Relaxed crystal structures

Ca2ScSbO6 (R3), relaxed in r2SCAN:
{"group": "R3", "cell": {"a": 5.58, "c": 13.759}, "sites": [["Ca", "3a", 0, 0, 0.276], ["Ca", "3a", 0, 0, 0.7753], ["Sc", "3a", 0, 0, 0.0108], ["Sb", "3a", 0, 0, 0.5084], ["O", "9b", 0.0026, 0.4156, 0.2513], ["O", "9b", 0.9807, 0.577, 0.7545]]}

Ca2ScAsO6 (R-3), relaxed in r2SCAN:
{"group": "R-3", "cell": {"a": 5.444, "c": 13.12}, "sites": [["Ca", "6c", 0, 0, 0.2542], ["Sc", "3a", 0, 0, 0], ["As", "3b", 0, 0, 0.5], ["O", "18f", 0.0247, 0.4439, 0.2466]]}

Ca2ScAsO6 (R-3), relaxed in HSE06:
{"group": "R-3", "cell": {"a": 5.433, "c": 13.113}, "sites": [["Ca", "6c", 0, 0, 0.2543], ["Sc", "3a", 0, 0, 0], ["As", "3b", 0, 0, 0.5], ["O", "18f", 0.0252, 0.4445, 0.2464]]}

Ra2ScAsO6 (Fm-3m), relaxed in r2SCAN:
{"group": "Fm-3m", "cell": {"a": 8.13}, "sites": [["Ra", "8c", 0.25, 0.25, 0.25], ["Sc", "4a", 0, 0, 0], ["As", "4b", 0.5, 0.5, 0.5], ["O", "24e", 0.2669, 0, 0]]}

Ra2LuAsO6 (Fm-3m), relaxed in r2SCAN:
{"group": "Fm-3m", "cell": {"a": 8.244}, "sites": [["Ra", "8c", 0.25, 0.25, 0.25], ["Lu", "4a", 0, 0, 0], ["As", "4b", 0.5, 0.5, 0.5], ["O", "24e", 0.2713, 0, 0]]}

Ra2ScSbO6 (Fm-3m), relaxed in r2SCAN:
{"group": "Fm-3m", "cell": {"a": 8.326}, "sites": [["Ra", "8c", 0.25, 0.25, 0.25], ["Sc", "4a", 0, 0, 0], ["Sb", "4b", 0.5, 0.5, 0.5], ["O", "24e", 0.2577, 0, 0]]}

Ca2AcAsO6 (R3), relaxed in PBEsol:
{"group": "R3", "cell": {"a": 5.72, "c": 13.522}, "sites": [["Ca", "3a", 0, 0, 0.272], ["Ac", "3a", 0, 0, 0.7527], ["Ca", "3a", 0, 0, 0.0049], ["As", "3a", 0, 0, 0.5046], ["O", "9b", 0.0405, 0.4377, 0.2488], ["O", "9b", 0.9571, 0.5464, 0.7566]]}

Ca2LuAsO6 (R-3), relaxed in r2SCAN:
{"group": "R-3", "cell": {"a": 5.569, "c": 13.293}, "sites": [["Ca", "6c", 0, 0, 0.2601], ["Lu", "3a", 0, 0, 0], ["As", "3b", 0, 0, 0.5], ["O", "18f", 0.0358, 0.4377, 0.2464]]}
